Relaxed structures from a DFT study of CCCCC adsorbed on Al/Ni-terminated NiAl(110)

They can include metastable forms and reference structures, such as a clean host or a free molecule. Learned potentials proposed many of the starting structures, and made any amorphous part.

A slab (Al32C5Ni32), relaxed in rev-vdW-DF2 with the first 32 atoms held:
69
Lattice="9.9787 0 0 -3.3262 9.408 0 0 0 22.5" pbc="T T F"
Ni 0 0 6
Al 2.495 0 6
Ni 4.989 0 6
Al 7.484 0 6
Al -0.832 2.352 6
Ni 1.663 2.352 6
Al 4.158 2.352 6
Ni 6.652 2.352 6
Ni -1.663 4.704 6
Al 0.832 4.704 6
Ni 3.326 4.704 6
Al 5.821 4.704 6
Al -2.495 7.056 6
Ni 0 7.056 6
Al 2.495 7.056 6
Ni 4.989 7.056 6
Al 0.832 1.176 8.037
Ni 3.326 1.176 8.037
Al 5.821 1.176 8.037
Ni 8.316 1.176 8.037
Ni 0 3.528 8.037
Al 2.495 3.528 8.037
Ni 4.989 3.528 8.037
Al 7.484 3.528 8.037
Al -0.832 5.88 8.037
Ni 1.663 5.88 8.037
Al 4.158 5.88 8.037
Ni 6.653 5.88 8.037
Ni -1.663 8.232 8.037
Al 0.832 8.232 8.037
Ni 3.326 8.232 8.037
Al 5.821 8.232 8.037
Al 4.143 2.319 10.013
Al -0.816 2.385 10.013
Ni 1.664 2.352 10.001
Al 0.857 4.716 10.035
Ni -1.658 4.76 10.005
Ni 0 7.055 10.021
Al -0.856 9.396 10.035
Ni 1.659 9.352 10.004
Ni 9.929 0.013 10.075
Ni 6.653 2.353 10.117
Ni 3.377 4.691 10.075
Al 5.83 4.715 10.094
Al 2.506 7.034 10.064
Al 7.474 7.079 10.063
Al 4.149 9.397 10.093
Ni 4.989 7.055 10.152
Al 5.736 1.033 12.046
Ni 3.297 1.109 11.954
Ni 8.466 1.375 12.021
Ni 4.842 3.326 12.021
Ni 0.032 3.594 11.953
Al 7.571 3.67 12.048
Ni 1.688 5.84 11.995
Ni -1.686 8.271 11.995
Ni 6.75 6.09 12.149
Ni 3.234 8.023 12.149
Al 0.882 1.217 12.168
Al 2.447 3.486 12.167
Al -0.779 5.926 12.192
Al 0.781 8.185 12.191
Al 4.203 5.766 12.259
Al 5.777 8.346 12.257
C 7.479 0.006 13.165
C 5.817 4.704 13.164
C 7.208 1.221 13.682
C 6.104 3.492 13.682
C 6.669 2.363 14.11

A slab (Al32C5Ni32), relaxed in rev-vdW-DF2 with the first 32 atoms held:
69
Lattice="9.9787 0 0 -3.3262 9.408 0 0 0 22.5" pbc="T T F"
Ni 0 0 6
Al 2.495 0 6
Ni 4.989 0 6
Al 7.484 0 6
Al -0.832 2.352 6
Ni 1.663 2.352 6
Al 4.158 2.352 6
Ni 6.652 2.352 6
Ni -1.663 4.704 6
Al 0.832 4.704 6
Ni 3.326 4.704 6
Al 5.821 4.704 6
Al -2.495 7.056 6
Ni 0 7.056 6
Al 2.495 7.056 6
Ni 4.989 7.056 6
Al 0.832 1.176 8.037
Ni 3.326 1.176 8.037
Al 5.821 1.176 8.037
Ni 8.316 1.176 8.037
Ni 0 3.528 8.037
Al 2.495 3.528 8.037
Ni 4.989 3.528 8.037
Al 7.484 3.528 8.037
Al -0.832 5.88 8.037
Ni 1.663 5.88 8.037
Al 4.158 5.88 8.037
Ni 6.653 5.88 8.037
Ni -1.663 8.232 8.037
Al 0.832 8.232 8.037
Ni 3.326 8.232 8.037
Al 5.821 8.232 8.037
Al -0.809 2.336 9.98
Al 4.172 2.346 10.015
Ni 6.658 2.338 10.037
Ni -1.648 4.704 10.037
Al 5.798 4.72 10.013
Al -2.485 7.045 10.015
Al -0.793 9.381 10.011
Ni 1.682 2.35 10.08
Al 0.849 4.705 10.076
Ni 3.298 4.697 10.088
Ni 0.032 7.041 10.061
Ni 4.987 7.085 10.088
Ni -3.318 9.391 10.08
Ni 1.688 9.383 10.061
Al 4.163 9.391 10.077
Al 2.506 7.048 10.215
Ni 3.391 1.135 11.93
Ni 8.183 1.426 11.933
Ni -0.28 3.57 11.932
Ni 4.963 3.554 11.946
Ni 6.619 5.896 11.946
Ni -1.604 8.185 11.929
Al 1.011 1.049 12.083
Al 7.317 3.646 12.112
Al 4.143 5.89 12.146
Al 5.763 1.226 12.157
Al 2.603 3.432 12.205
Al -0.898 5.918 12.157
Al 0.895 8.187 12.197
Al 5.947 8.162 12.205
Ni 1.57 5.673 12.257
Ni 3.49 8.388 12.256
C 1.065 4.191 13.428
C 4.718 9.359 13.428
C -0.174 1.886 13.533
C 8.827 0.934 13.797
C 0.398 3.126 13.797

A slab (Al32C5Ni32), relaxed in rev-vdW-DF2 with the first 32 atoms held:
69
Lattice="9.9787 0 0 -3.3262 9.408 0 0 0 22.5" pbc="T T F"
Ni 0 0 6
Al 2.495 0 6
Ni 4.989 0 6
Al 7.484 0 6
Al -0.832 2.352 6
Ni 1.663 2.352 6
Al 4.158 2.352 6
Ni 6.652 2.352 6
Ni -1.663 4.704 6
Al 0.832 4.704 6
Ni 3.326 4.704 6
Al 5.821 4.704 6
Al -2.495 7.056 6
Ni 0 7.056 6
Al 2.495 7.056 6
Ni 4.989 7.056 6
Al 0.832 1.176 8.037
Ni 3.326 1.176 8.037
Al 5.821 1.176 8.037
Ni 8.316 1.176 8.037
Ni 0 3.528 8.037
Al 2.495 3.528 8.037
Ni 4.989 3.528 8.037
Al 7.484 3.528 8.037
Al -0.832 5.88 8.037
Ni 1.663 5.88 8.037
Al 4.158 5.88 8.037
Ni 6.653 5.88 8.037
Ni -1.663 8.232 8.037
Al 0.832 8.232 8.037
Ni 3.326 8.232 8.037
Al 5.821 8.232 8.037
Al 2.515 0.015 10.015
Ni 1.664 2.371 10.021
Al 4.153 2.356 10.03
Al 0.829 4.706 10.035
Ni 3.309 4.697 10.021
Al 5.813 4.68 10.015
Al 4.164 9.404 10.038
Ni 5.032 0.019 10.069
Ni 6.649 2.306 10.069
Al -0.831 2.352 10.066
Ni -1.653 4.723 10.074
Al -2.468 7.037 10.082
Ni -0.015 7.04 10.074
Al 2.495 7.055 10.066
Ni 5.001 7.054 10.08
Ni -3.321 9.398 10.08
Ni 8.359 1.122 12.02
Ni 3.332 1.207 11.953
Ni 4.962 3.513 11.954
Ni 0.003 3.589 11.977
Ni 6.529 5.652 12.04
Ni 1.607 5.857 11.977
Ni 3.392 8.209 12.02
Al 5.933 8.153 12.025
Ni -1.489 8.425 12.04
Al 0.859 1.258 12.136
Al 7.501 3.46 12.132
Al 4.09 5.828 12.136
Al 0.902 8.239 12.132
Al 2.486 3.535 12.183
Al 5.715 1.251 12.317
Al -0.855 5.897 12.276
C -2.354 6.957 13.127
C 7.018 0.33 13.415
C 4.715 9.018 13.82
C 6.753 7.575 13.944
C 5.736 8.297 14.31

A slab (Al32C5Ni32), relaxed in rev-vdW-DF2 with the first 32 atoms held:
69
Lattice="9.9787 0 0 -3.3262 9.408 0 0 0 22.5" pbc="T T F"
Ni 0 0 6
Al 2.495 0 6
Ni 4.989 0 6
Al 7.484 0 6
Al -0.832 2.352 6
Ni 1.663 2.352 6
Al 4.158 2.352 6
Ni 6.652 2.352 6
Ni -1.663 4.704 6
Al 0.832 4.704 6
Ni 3.326 4.704 6
Al 5.821 4.704 6
Al -2.495 7.056 6
Ni 0 7.056 6
Al 2.495 7.056 6
Ni 4.989 7.056 6
Al 0.832 1.176 8.037
Ni 3.326 1.176 8.037
Al 5.821 1.176 8.037
Ni 8.316 1.176 8.037
Ni 0 3.528 8.037
Al 2.495 3.528 8.037
Ni 4.989 3.528 8.037
Al 7.484 3.528 8.037
Al -0.832 5.88 8.037
Ni 1.663 5.88 8.037
Al 4.158 5.88 8.037
Ni 6.653 5.88 8.037
Ni -1.663 8.232 8.037
Al 0.832 8.232 8.037
Ni 3.326 8.232 8.037
Al 5.821 8.232 8.037
Al -0.824 2.376 10.015
Ni 1.68 2.359 10.021
Al 4.16 2.35 10.035
Al 0.837 4.7 10.03
Ni 3.325 4.685 10.021
Al 2.475 7.041 10.015
Al 7.477 7.061 10.039
Al 2.494 0.001 10.067
Ni 5.004 0.016 10.074
Al 7.457 0.019 10.082
Ni 9.967 0.002 10.08
Ni 6.643 2.332 10.074
Al 5.82 4.704 10.066
Ni -1.66 4.75 10.069
Ni -0.043 7.037 10.07
Ni 4.984 7.067 10.081
Ni 3.382 1.199 11.977
Ni 8.438 1.404 12.041
Ni 0.027 3.544 11.954
Ni 4.987 3.467 11.977
Ni 1.657 5.849 11.954
Ni 6.607 5.933 12.02
Ni 3.151 8.04 12.04
Ni -1.729 8.255 12.021
Al 5.709 8.312 12.026
Al 0.899 1.229 12.136
Al 7.467 3.596 12.132
Al 4.13 5.798 12.135
Al 0.761 8.225 12.132
Al 2.503 3.522 12.183
Al 5.844 1.159 12.276
Al -0.726 5.805 12.318
C 7.343 0.099 13.126
C -2.03 6.725 13.415
C 6.925 7.445 13.819
C 4.886 8.887 13.944
C 5.904 8.167 14.311
